Relaxed structures: Pm-3m ErMg(110) on Pnnm Pd2B(101)

3 cells of ErMg(110) on 2 of Pd2B(101), with [1-10] along [010]; the film is strained by +0.5% and −3.2% in the plane and +0.0% along its normal. The learned potential PET-MAD placed the film on the substrate, for up to three pairs of terminations. DFT then relaxed up to 6 Å on each side of the interface, with the rest of the substrate held and the rest of the film rigid, and the same atoms of each slab alone.

The interface (20 B, 15 Er, 15 Mg and 40 Pd atoms), relaxed in r2SCAN+rVV10:
90
Lattice="5.1326 0 0 0 11.3039 0 0 0 38.4" pbc="T T F"
Pd 1.817 0.338 7.127
Pd 0.751 3.163 7.126
Pd 1.817 5.99 7.127
Pd 0.751 8.815 7.126
B 5.129 1.282 7.491
B 2.567 4.111 7.492
B 5.129 6.934 7.491
B 2.567 9.763 7.492
Pd 3.392 2.33 8.171
Pd 4.311 5.154 8.172
Pd 3.392 7.982 8.171
Pd 4.311 10.806 8.172
Pd 0.751 1.424 9.527
Pd 1.819 4.251 9.528
Pd 0.751 7.076 9.527
Pd 1.819 9.902 9.528
B 2.558 2.389 10.127
B 0.007 5.212 10.126
B 2.558 8.041 10.127
B 0.007 10.864 10.126
Pd 3.364 0.571 10.799
Pd 4.34 3.394 10.799
Pd 3.364 6.223 10.799
Pd 4.34 9.046 10.799
Pd 1.768 2.492 12.083
Pd 0.798 5.318 12.083
Pd 1.768 8.144 12.083
Pd 0.798 10.97 12.083
B 2.566 0.656 12.743
B 0 3.482 12.743
B 2.566 6.308 12.743
B 0 9.134 12.743
Pd 4.334 1.645 13.403
Pd 3.365 4.471 13.403
Pd 4.334 7.297 13.403
Pd 3.365 10.123 13.403
Pd 1.767 0.758 14.7
Pd 0.817 3.546 14.691
Pd 1.785 6.368 14.696
Pd 0.808 9.213 14.689
B 5.12 7.341 15.312
B 2.562 10.234 15.344
B 5.113 1.747 15.357
B 2.615 4.536 15.356
Pd 3.366 8.398 15.937
Pd 4.351 5.531 16.04
Pd 4.342 11.214 15.982
Pd 3.373 2.733 16.106
Pd 0.851 7.45 17.249
Pd 0.831 1.829 17.345
Pd 1.623 4.598 17.274
Pd 1.775 10.317 17.357
B 2.588 8.482 17.881
B 5.123 11.247 17.922
B 2.5 2.822 18.12
B 0.102 5.787 18.224
Pd 3.275 6.621 18.398
Pd 4.38 9.399 18.481
Pd 3.48 1.024 18.635
Pd 4.217 3.969 18.631
Er 1.186 0.615 20.167
Er 1.475 4.349 20.182
Er 1.293 8.144 20.172
Mg 4.023 6.113 20.749
Mg 3.882 2.475 20.811
Mg 3.788 10.192 20.795
Mg 1.311 2.493 22.96
Mg 1.324 6.246 22.96
Mg 1.298 10.041 22.963
Er 3.879 8.134 23.248
Er 3.866 0.633 23.32
Er 3.884 4.365 23.314
Er 1.312 0.607 25.827
Mg 3.879 2.491 25.827
Er 1.312 4.375 25.827
Mg 3.879 6.259 25.827
Er 1.312 8.143 25.827
Mg 3.879 10.027 25.827
Er 3.878 0.609 28.531
Mg 1.317 2.493 28.506
Er 3.878 4.377 28.531
Mg 1.317 6.261 28.506
Er 3.878 8.145 28.531
Mg 1.317 10.029 28.506
Er 1.31 0.608 31.138
Er 1.31 4.376 31.138
Er 1.31 8.144 31.138
Mg 3.877 2.493 31.184
Mg 3.877 6.261 31.184
Mg 3.877 10.029 31.184

The strained slab of Pm-3m ErMg(110) alone (15 Er and 15 Mg atoms), relaxed in r2SCAN+rVV10:
30
Lattice="5.1326 0 0 0 11.3039 0 0 0 24" pbc="T T F"
Mg 3.871 2.494 6.603
Mg 3.871 6.263 6.605
Mg 3.871 10.03 6.605
Er 1.305 0.612 6.909
Er 1.305 4.377 6.909
Er 1.305 8.146 6.909
Er 3.871 0.611 9.294
Er 3.871 4.378 9.294
Er 3.871 8.146 9.295
Mg 1.305 2.494 9.456
Mg 1.305 6.262 9.454
Mg 1.305 10.03 9.454
Er 1.302 0.61 12.015
Mg 3.869 2.494 12.015
Er 1.302 4.378 12.015
Mg 3.869 6.262 12.015
Er 1.302 8.146 12.015
Mg 3.869 10.03 12.015
Er 3.868 0.612 14.719
Mg 1.307 2.496 14.695
Er 3.868 4.38 14.719
Mg 1.307 6.264 14.695
Er 3.868 8.148 14.719
Mg 1.307 10.032 14.695
Er 1.3 0.611 17.326
Er 1.3 4.379 17.326
Er 1.3 8.147 17.326
Mg 3.867 2.496 17.372
Mg 3.867 6.264 17.372
Mg 3.867 10.032 17.372
